Relaxed structures: Fm-3m LiCl(100) on Pnma SrZrO3(101)

5 cells of LiCl(100) on 1 of SrZrO3(101), with [031] along [010]; the film is strained by +2.1% and +2.1% in the plane and −1.2% along its normal. The learned potential PET-MAD placed the film on the substrate, for up to three pairs of terminations. DFT then relaxed up to 6 Å on each side of the interface, with the rest of the substrate held and the rest of the film rigid, and the same atoms of each slab alone.

The interface (40 Cl, 40 Li, 60 O, 20 Sr and 20 Zr atoms), relaxed in r2SCAN+rVV10:
180
Lattice="8.203 0 0 0 8.208 0 0 0 53.76" pbc="T T F"
O 6.154 3.922 7.287
O 0.106 6.015 7.437
O 4.003 6.015 7.437
O 2.052 0.025 7.488
Zr 4.168 3.995 7.681
Zr 8.138 3.996 7.682
Zr 0.025 8.034 7.714
Zr 4.075 8.034 7.712
O 4.171 1.909 7.945
O 8.139 1.91 7.947
O 2.054 3.882 7.879
O 6.154 8.02 7.937
Sr 2.05 1.871 9.44
Sr 2.05 5.934 9.414
Sr 6.152 1.986 9.569
O 4.437 4.248 9.635
O 7.872 4.251 9.636
Sr 6.151 6.165 9.71
O 0.28 7.743 9.661
O 3.824 7.745 9.661
O 6.153 0.105 11.307
O 0.333 1.929 11.398
O 3.768 1.929 11.398
O 2.051 4.365 11.44
Zr 4.108 3.972 11.701
Zr 8.196 3.973 11.701
Zr 4.102 8.098 11.709
Zr 8.201 8.098 11.709
O 6.152 3.607 11.913
O 4.414 6.033 11.998
O 7.89 6.033 11.998
O 2.051 7.864 12.064
Sr 2.051 1.842 13.591
Sr 2.051 5.896 13.642
O 4.414 0.2 13.741
O 7.89 0.2 13.741
O 0.313 3.687 13.743
O 3.789 3.687 13.743
Sr 6.152 6.199 13.842
Sr 6.152 2.045 13.892
O 6.152 4.231 15.42
O 0.313 6.062 15.485
O 3.789 6.062 15.485
O 2.051 0.279 15.571
Zr 0 4.011 15.794
Zr 4.102 4.011 15.794
Zr 0 8.115 15.794
Zr 4.102 8.115 15.794
O 6.152 7.742 16.017
O 4.414 1.96 16.102
O 7.89 1.96 16.102
O 2.051 3.791 16.168
Sr 2.051 1.823 17.746
Sr 2.051 5.977 17.695
O 4.414 4.335 17.845
O 7.89 4.335 17.845
O 0.313 7.822 17.847
O 3.789 7.822 17.847
Sr 6.152 2.126 17.946
Sr 6.152 6.18 17.996
O 6.152 0.158 19.523
O 0.313 1.989 19.589
O 3.789 1.989 19.589
O 2.051 4.414 19.675
Zr 0 4.042 19.898
Zr 4.102 4.042 19.898
Zr 0 8.146 19.898
Zr 4.102 8.146 19.898
O 6.152 3.67 20.12
O 4.414 6.095 20.206
O 7.89 6.095 20.206
O 2.051 7.926 20.272
Sr 2.066 1.909 21.783
Sr 2.057 5.967 21.812
O 4.399 0.282 21.946
O 7.868 0.262 21.941
O 0.292 3.728 21.948
O 3.837 3.75 21.955
Sr 6.148 6.249 22.035
Sr 6.143 2.108 22.088
O 6.169 4.335 23.747
O 0.338 6.109 23.664
O 3.752 6.128 23.674
O 2.033 0.367 23.753
Zr 0.031 4.057 24.01
Zr 4.099 4.08 24.033
Zr 4.104 8.181 24.029
Zr 8.184 8.168 24.01
O 6.138 7.748 24.185
O 4.473 2.031 24.347
O 2.068 3.755 24.322
O 7.847 2.011 24.352
Sr 2.048 6.071 25.669
Sr 2.021 1.773 25.864
Sr 6.234 6.12 26.008
O 0.301 7.828 26.015
O 3.663 7.947 26.017
Sr 6.158 2.394 26.113
O 8.039 4.395 26.052
O 4.367 4.472 26.053
Li 0.167 7.872 27.844
Li 3.791 8.02 27.837
Li 0.225 4.274 27.869
Li 4.054 4.442 27.884
Cl 0.3 1.932 28.366
Cl 3.776 2.175 28.356
Cl 6.027 7.882 28.43
Cl 2.035 5.995 28.564
Cl 6.299 4.438 28.776
Li 6.131 2.014 29.249
Cl 2.783 0.367 31.34
Cl 1.095 3.657 31.385
Li 6.83 4.618 31.375
Cl 4.351 5.296 31.424
Li 1.939 6.103 31.394
Cl 7.717 6.972 31.38
Li 0.438 1.206 31.491
Cl 6.032 1.972 31.465
Li 3.451 2.832 31.468
Li 5.243 7.65 31.479
Li 2.757 0.369 33.91
Cl 0.297 1.19 33.91
Li 6.039 2.011 33.91
Cl 3.578 2.832 33.91
Li 1.117 3.652 33.91
Cl 6.859 4.473 33.91
Li 4.398 5.294 33.91
Cl 1.937 6.115 33.91
Li 7.679 6.936 33.91
Cl 5.218 7.756 33.91
Cl 2.757 0.369 36.422
Li 0.297 1.19 36.422
Cl 6.039 2.011 36.422
Li 3.578 2.832 36.422
Cl 1.117 3.652 36.422
Li 6.859 4.473 36.422
Cl 4.398 5.294 36.422
Li 1.937 6.115 36.422
Cl 7.679 6.936 36.422
Li 5.218 7.756 36.422
Li 2.757 0.369 38.934
Cl 0.297 1.19 38.934
Li 6.039 2.011 38.934
Cl 3.578 2.832 38.934
Li 1.117 3.652 38.934
Cl 6.859 4.473 38.934
Li 4.398 5.294 38.934
Cl 1.937 6.115 38.934
Li 7.679 6.936 38.934
Cl 5.218 7.756 38.934
Cl 2.757 0.369 41.446
Li 0.297 1.19 41.446
Cl 6.039 2.011 41.446
Li 3.578 2.832 41.446
Cl 1.117 3.652 41.446
Li 6.859 4.473 41.446
Cl 4.398 5.294 41.446
Li 1.937 6.115 41.446
Cl 7.679 6.936 41.446
Li 5.218 7.756 41.446
Cl 0.295 1.188 43.929
Cl 3.576 2.829 43.929
Cl 6.857 4.471 43.929
Cl 1.935 6.112 43.929
Cl 5.217 7.754 43.929
Li 2.77 0.376 43.992
Li 6.051 2.018 43.992
Li 1.129 3.659 43.992
Li 4.411 5.301 43.992
Li 7.692 6.942 43.992
Li 0.301 1.193 46.331
Li 3.583 2.835 46.331
Li 6.864 4.476 46.331
Li 1.942 6.118 46.331
Li 5.223 7.759 46.331
Cl 2.76 0.367 46.505
Cl 6.041 2.009 46.505
Cl 1.119 3.651 46.505
Cl 4.4 5.292 46.505
Cl 7.681 6.934 46.505

The strained slab of Fm-3m LiCl(100) alone (40 Cl and 40 Li atoms), relaxed in r2SCAN+rVV10:
80
Lattice="8.203 0 0 0 8.208 0 0 0 30.72" pbc="T T F"
Cl 0.277 1.25 6.532
Cl 3.557 2.891 6.536
Cl 6.844 4.534 6.539
Cl 1.92 6.176 6.534
Cl 5.195 7.817 6.534
Li 2.758 0.448 6.717
Li 6.038 2.091 6.716
Li 1.115 3.727 6.715
Li 4.39 5.368 6.717
Li 7.678 7.015 6.717
Li 0.283 1.25 9.041
Li 3.566 2.905 9.04
Li 6.853 4.535 9.039
Li 1.925 6.184 9.033
Li 5.202 7.823 9.035
Cl 2.74 0.429 9.108
Cl 6.021 2.071 9.108
Cl 1.101 3.713 9.107
Cl 4.38 5.358 9.109
Cl 7.661 6.997 9.108
Li 2.74 0.433 11.594
Cl 0.28 1.254 11.594
Li 6.022 2.074 11.594
Cl 3.561 2.895 11.594
Li 1.1 3.716 11.594
Cl 6.842 4.537 11.594
Li 4.381 5.358 11.594
Cl 1.92 6.178 11.594
Li 7.662 6.999 11.594
Cl 5.201 7.82 11.594
Cl 2.74 0.433 14.105
Li 0.28 1.254 14.105
Cl 6.022 2.074 14.105
Li 3.561 2.895 14.105
Cl 1.1 3.716 14.105
Li 6.842 4.537 14.105
Cl 4.381 5.358 14.105
Li 1.92 6.178 14.105
Cl 7.662 6.999 14.105
Li 5.201 7.82 14.105
Li 2.74 0.433 16.617
Cl 0.28 1.254 16.617
Li 6.022 2.074 16.617
Cl 3.561 2.895 16.617
Li 1.1 3.716 16.617
Cl 6.842 4.537 16.617
Li 4.381 5.358 16.617
Cl 1.92 6.178 16.617
Li 7.662 6.999 16.617
Cl 5.201 7.82 16.617
Cl 2.74 0.433 19.129
Li 0.28 1.254 19.129
Cl 6.022 2.074 19.129
Li 3.561 2.895 19.129
Cl 1.1 3.716 19.129
Li 6.842 4.537 19.129
Cl 4.381 5.358 19.129
Li 1.92 6.178 19.129
Cl 7.662 6.999 19.129
Li 5.201 7.82 19.129
Cl 0.278 1.251 21.612
Cl 3.559 2.893 21.612
Cl 6.84 4.534 21.612
Cl 1.919 6.176 21.612
Cl 5.2 7.817 21.612
Li 2.753 0.44 21.676
Li 6.034 2.081 21.676
Li 1.113 3.723 21.676
Li 4.394 5.364 21.676
Li 7.675 7.006 21.676
Li 0.284 1.256 24.014
Li 3.566 2.898 24.014
Li 6.847 4.54 24.014
Li 1.925 6.181 24.014
Li 5.206 7.823 24.014
Cl 2.743 0.431 24.188
Cl 6.024 2.073 24.188
Cl 1.102 3.714 24.188
Cl 4.383 5.356 24.188
Cl 7.664 6.997 24.188

The interface (40 Cl, 40 Li, 60 O, 20 Sr and 20 Zr atoms), relaxed in r2SCAN+rVV10:
180
Lattice="8.203 0 0 0 8.208 0 0 0 53.76" pbc="T T F"
O 0.373 7.87 7.34
O 3.73 7.867 7.34
Sr 2.051 1.557 7.409
O 4.453 4.135 7.364
O 7.848 4.135 7.364
Sr 2.055 6.104 7.437
Sr 6.156 2.248 7.537
Sr 6.151 6.005 7.582
O 6.153 0.186 8.955
O 0.395 1.924 9.155
O 3.704 1.923 9.154
O 2.05 4.441 9.21
Zr 4.129 8.081 9.349
Zr 8.176 8.08 9.348
Zr 0.016 3.983 9.367
Zr 4.086 3.981 9.368
O 6.152 3.54 9.633
O 4.501 6.032 9.621
O 7.802 6.033 9.62
O 2.051 7.771 9.698
Sr 2.05 1.841 11.307
O 4.419 0.168 11.447
O 7.887 0.168 11.447
Sr 2.051 5.9 11.385
O 0.321 3.709 11.465
O 3.78 3.709 11.465
Sr 6.152 2.035 11.613
Sr 6.152 6.192 11.567
O 6.152 4.231 13.124
O 0.313 6.062 13.189
O 3.789 6.062 13.189
O 2.051 0.279 13.275
Zr 0 4.011 13.498
Zr 4.102 4.011 13.498
Zr 0 8.115 13.498
Zr 4.102 8.115 13.498
O 6.152 7.742 13.721
O 4.414 1.96 13.807
O 7.89 1.96 13.807
O 2.051 3.791 13.872
Sr 2.051 1.823 15.45
Sr 2.051 5.977 15.399
O 4.414 4.335 15.549
O 7.89 4.335 15.549
Sr 6.152 2.126 15.65
O 0.313 7.822 15.551
O 3.789 7.822 15.551
Sr 6.152 6.18 15.701
O 6.152 0.158 17.228
O 0.313 1.989 17.293
O 3.789 1.989 17.293
O 2.051 4.414 17.379
Zr 0 4.042 17.602
Zr 4.102 4.042 17.602
Zr 0 8.146 17.602
Zr 4.102 8.146 17.602
O 6.152 3.67 17.825
O 4.414 6.095 17.91
O 7.89 6.095 17.91
O 2.051 7.926 17.976
Sr 2.051 1.904 19.503
Sr 2.051 5.958 19.554
O 4.414 0.262 19.653
O 7.89 0.262 19.653
O 0.313 3.749 19.655
O 3.789 3.749 19.655
Sr 6.152 2.107 19.804
Sr 6.152 6.261 19.754
O 6.152 4.293 21.332
O 0.31 6.133 21.371
O 3.803 6.127 21.357
O 2.058 0.344 21.477
Zr 0.005 4.067 21.683
Zr 4.093 4.062 21.68
Zr 0.012 8.177 21.696
Zr 4.097 8.171 21.695
O 4.414 2.017 22.008
O 7.893 2.026 22.008
O 2.045 3.83 22.024
O 6.16 7.815 21.967
Sr 2.048 5.958 23.64
O 4.251 4.487 23.719
O 8.011 4.52 23.73
Sr 2.049 1.952 23.754
O 3.779 7.815 23.773
O 0.392 7.897 23.774
Sr 6.155 2.073 23.887
Sr 6.129 6.17 23.953
O 4.044 2.004 25.34
O 6.177 0.052 25.4
O 0.061 2.068 25.376
O 2.021 4.14 25.46
O 6.125 3.949 25.648
Zr 0.053 0.023 25.721
Zr 4.081 4.051 25.689
Zr 8.163 4.122 25.706
Zr 4.105 8.162 25.721
O 2.09 0.065 26.208
O 4.215 6.099 26.151
O 8.076 6.189 26.154
Li 4.156 5.99 28.028
Li 7.995 6.305 28.031
Li 2.175 0.188 28.077
Cl 4.636 0.095 28.436
Cl 8.043 0.578 28.429
Cl 3.951 3.472 28.382
Cl 7.606 3.986 28.451
Li 6.067 2.063 28.649
Cl 1.986 6.192 28.948
Li 1.689 3.92 29.027
Cl 6.116 2.056 31.197
Cl 2.803 0.467 31.336
Li 0.355 1.081 31.329
Cl 1.27 3.595 31.314
Li 6.933 4.549 31.347
Cl 4.532 5.354 31.305
Li 2.047 6.279 31.332
Cl 7.701 6.921 31.338
Li 5.234 7.768 31.315
Li 3.724 2.894 31.391
Li 2.844 0.4 33.815
Cl 0.383 1.221 33.815
Li 6.125 2.042 33.815
Cl 3.664 2.863 33.815
Li 1.203 3.684 33.815
Cl 6.945 4.504 33.815
Li 4.484 5.325 33.815
Cl 2.023 6.146 33.815
Li 7.765 6.967 33.815
Cl 5.304 7.788 33.815
Cl 2.844 0.4 36.327
Li 0.383 1.221 36.327
Cl 6.125 2.042 36.327
Li 3.664 2.863 36.327
Cl 1.203 3.684 36.327
Li 6.945 4.504 36.327
Cl 4.484 5.325 36.327
Li 2.023 6.146 36.327
Cl 7.765 6.967 36.327
Li 5.304 7.788 36.327
Li 2.844 0.4 38.838
Cl 0.383 1.221 38.838
Li 6.125 2.042 38.838
Cl 3.664 2.863 38.838
Li 1.203 3.684 38.838
Cl 6.945 4.504 38.838
Li 4.484 5.325 38.838
Cl 2.023 6.146 38.838
Li 7.765 6.967 38.838
Cl 5.304 7.788 38.838
Cl 2.844 0.4 41.35
Li 0.383 1.221 41.35
Cl 6.125 2.042 41.35
Li 3.664 2.863 41.35
Cl 1.203 3.684 41.35
Li 6.945 4.504 41.35
Cl 4.484 5.325 41.35
Li 2.023 6.146 41.35
Cl 7.765 6.967 41.35
Li 5.304 7.788 41.35
Cl 0.381 1.219 43.833
Cl 3.662 2.86 43.833
Cl 6.943 4.502 43.833
Cl 2.022 6.144 43.833
Cl 5.303 7.785 43.833
Li 2.856 0.407 43.897
Li 6.137 2.049 43.897
Li 1.216 3.69 43.897
Li 4.497 5.332 43.897
Li 7.778 6.973 43.897
Li 0.388 1.224 46.235
Li 3.669 2.866 46.235
Li 6.95 4.507 46.235
Li 2.028 6.149 46.235
Li 5.309 7.791 46.235
Cl 2.845 0.399 46.409
Cl 6.127 2.04 46.409
Cl 1.205 3.682 46.409
Cl 4.486 5.324 46.409
Cl 7.767 6.965 46.409
